Relaxed crystal structures

Cs3Ru2Cl9 (P63/mmc), relaxed in r2SCAN+rVV10:
{"group": "P6_3/mmc", "cell": {"a": 7.183, "c": 17.32}, "sites": [["Cs", "2b", 0, 0, 0.25], ["Cs", "4f", "1/3", "2/3", 0.0755], ["Ru", "4f", "1/3", "2/3", 0.6736], ["Cl", "6h", 0.506, 0.012, 0.25], ["Cl", "12k", 0.1799, 0.3598, 0.595]]}

Cs3Nb2Cl9 (P63/mmc), relaxed in r2SCAN+rVV10:
{"group": "P6_3/mmc", "cell": {"a": 7.353, "c": 17.29}, "sites": [["Cs", "2b", 0, 0, 0.25], ["Cs", "4f", "1/3", "2/3", 0.0753], ["Nb", "4f", "1/3", "2/3", 0.6736], ["Cl", "6h", 0.4959, 0.9918, 0.25], ["Cl", "12k", 0.1748, 0.3496, 0.5943]]}

Rb3Zr2Cl9 (P63/mmc), relaxed in r2SCAN+rVV10:
{"group": "P6_3/mmc", "cell": {"a": 7.224, "c": 17.333}, "sites": [["Rb", "2b", 0, 0, 0.25], ["Rb", "4f", "1/3", "2/3", 0.0713], ["Zr", "4f", "1/3", "2/3", 0.6649], ["Cl", "6h", 0.4948, 0.9896, 0.25], ["Cl", "12k", 0.1665, 0.333, 0.5881]]}

K3Th2Cl9 (P63/mmc), relaxed in r2SCAN+rVV10:
{"group": "P6_3/mmc", "cell": {"a": 7.321, "c": 19.14}, "sites": [["K", "2b", 0, 0, 0.25], ["K", "4f", "1/3", "2/3", 0.0547], ["Th", "4f", "1/3", "2/3", 0.6606], ["Cl", "6h", 0.4903, 0.9806, 0.25], ["Cl", "12k", 0.1606, 0.3212, 0.5795]]}

Cs3Th2Cl9 (P63/mmc), relaxed in r2SCAN+rVV10:
{"group": "P6_3/mmc", "cell": {"a": 7.624, "c": 18.528}, "sites": [["Cs", "2b", 0, 0, 0.25], ["Cs", "4f", "1/3", "2/3", 0.077], ["Th", "4f", "1/3", "2/3", 0.6584], ["Cl", "6h", 0.4936, 0.9872, 0.25], ["Cl", "12k", 0.1591, 0.3182, 0.5835]]}

Cs3Hf2Cl9 (P63/mmc), relaxed in r2SCAN+rVV10:
{"group": "P6_3/mmc", "cell": {"a": 7.382, "c": 17.533}, "sites": [["Cs", "2b", 0, 0, 0.25], ["Cs", "4f", "1/3", "2/3", 0.075], ["Hf", "4f", "1/3", "2/3", 0.6666], ["Cl", "6h", 0.4994, -0.0012, 0.25], ["Cl", "12k", 0.1711, 0.3422, 0.5912]]}

Cs3Zr2Cl9 (R-3c), relaxed in r2SCAN+rVV10:
{"group": "R-3c", "cell": {"a": 12.787, "c": 17.542}, "sites": [["Cs", "18e", 0.656, 0, 0.25], ["Zr", "12c", 0, 0, 0.3346], ["Cl", "18e", 0.1671, 0, 0.25], ["Cl", "36f", 0.1654, 0.1686, 0.4082]]}

Cs3Zr2Cl9 (R-3), relaxed in r2SCAN+rVV10:
{"group": "R-3", "cell": {"a": 12.734, "c": 17.523}, "sites": [["Cs", "18f", 0.6673, -0.0096, 0.2539], ["Zr", "3a", 0, 0, 0], ["Zr", "6c", 0, 0, 0.164], ["Zr", "3b", 0, 0, 0.5], ["Cl", "18f", 0.1711, 0.1737, 0.0806], ["Cl", "18f", 0.1677, 0.0021, 0.2384], ["Cl", "18f", 0.1621, 0.1588, 0.42]]}

Cs3Zr2Cl9 (R-3m), relaxed in r2SCAN+rVV10:
{"group": "R-3m", "cell": {"a": 7.399, "c": 52.767}, "sites": [["Cs", "6c", 0, 0, 0.3041], ["Cs", "6c", 0, 0, 0.4172], ["Cs", "6c", 0, 0, 0.1381], ["Zr", "3a", 0, 0, 0], ["Zr", "6c", 0, 0, 0.0544], ["Zr", "3b", 0, 0, 0.5], ["Cl", "18h", 0.172, 0.828, 0.0269], ["Cl", "18h", 0.8389, 0.1611, 0.0805], ["Cl", "18h", 0.4917, 0.5083, 0.1397]]}

Cs3Zr2Cl9 (C2/m), no spin, relaxed in r2SCAN+rVV10:
{"group": "C2/m", "cell": {"a": 17.305, "b": 7.38, "c": 17.528, "beta": 132.33}, "sites": [["Cs", "4i", 0.6565, 0, 0.0284], ["Cs", "4i", 0.3233, 0, 0.6362], ["Cs", "4i", 0.3355, 0, 0.3109], ["Zr", "4i", -0.0005, 0, 0.3343], ["Zr", "4i", -0.0024, 0, 0.1637], ["Cl", "4i", 0.1662, 0, 0.36], ["Cl", "8j", 0.9177, 0.2536, 0.1956], ["Cl", "4i", 0.8339, 0, 0.2983], ["Cl", "8j", 0.0837, 0.2497, 0.4642], ["Cl", "4i", 0.8299, 0, 0.9803], ["Cl", "8j", 0.0831, 0.2462, 0.1456]]}

Cs3Zr2Cl9 (P63/mmc), relaxed in r2SCAN+rVV10:
{"group": "P6_3/mmc", "cell": {"a": 7.385, "c": 17.517}, "sites": [["Cs", "2d", "1/3", "2/3", 0.75], ["Cs", "4f", "1/3", "2/3", 0.4281], ["Zr", "4e", 0, 0, 0.3349], ["Cl", "6h", 0.168, 0.336, 0.25], ["Cl", "12k", 0.8343, 0.6686, 0.4092]]}

Rb3Zr2Cl9 (R-3c), relaxed in r2SCAN+rVV10:
{"group": "R-3c", "cell": {"a": 12.526, "c": 17.081}, "sites": [["Rb", "18e", 0.6552, 0, 0.25], ["Zr", "12c", 0, 0, 0.3363], ["Cl", "18e", 0.1707, 0, 0.25], ["Cl", "36f", 0.1701, 0.1727, 0.4101]]}

Ba3Ca2Cl9 (I-4m2), relaxed in r2SCAN+rVV10:
{"group": "I-4m2", "cell": {"a": 4.97, "c": 35.13}, "sites": [["Ba", "2a", 0, 0, 0], ["Ba", "4e", 0, 0, 0.393], ["Ca", "4e", 0, 0, 0.2056], ["Cl", "2d", 0, 0.5, 0.75], ["Cl", "4f", 0, 0.5, 0.0544], ["Cl", "4f", 0, 0.5, 0.1645], ["Cl", "4f", 0, 0.5, 0.9474], ["Cl", "4f", 0, 0.5, 0.8423]]}

Ba2Sr3Cl9 (Pmmn), relaxed in r2SCAN+rVV10:
{"group": "Pmmn", "origin": 1, "cell": {"a": 4.509, "b": 22.759, "c": 7.576}, "sites": [["Sr", "2a", 0, 0, 0.2298], ["Sr", "4e", 0, 0.4074, 0.2513], ["Ba", "4e", 0, 0.3007, 0.7482], ["Cl", "2a", 0, 0, 0.6643], ["Cl", "4e", 0, 0.4278, 0.633], ["Cl", "4e", 0, 0.2825, 0.15], ["Cl", "4e", 0, 0.113, 0.019], ["Cl", "4e", 0, 0.1748, 0.5367]]}
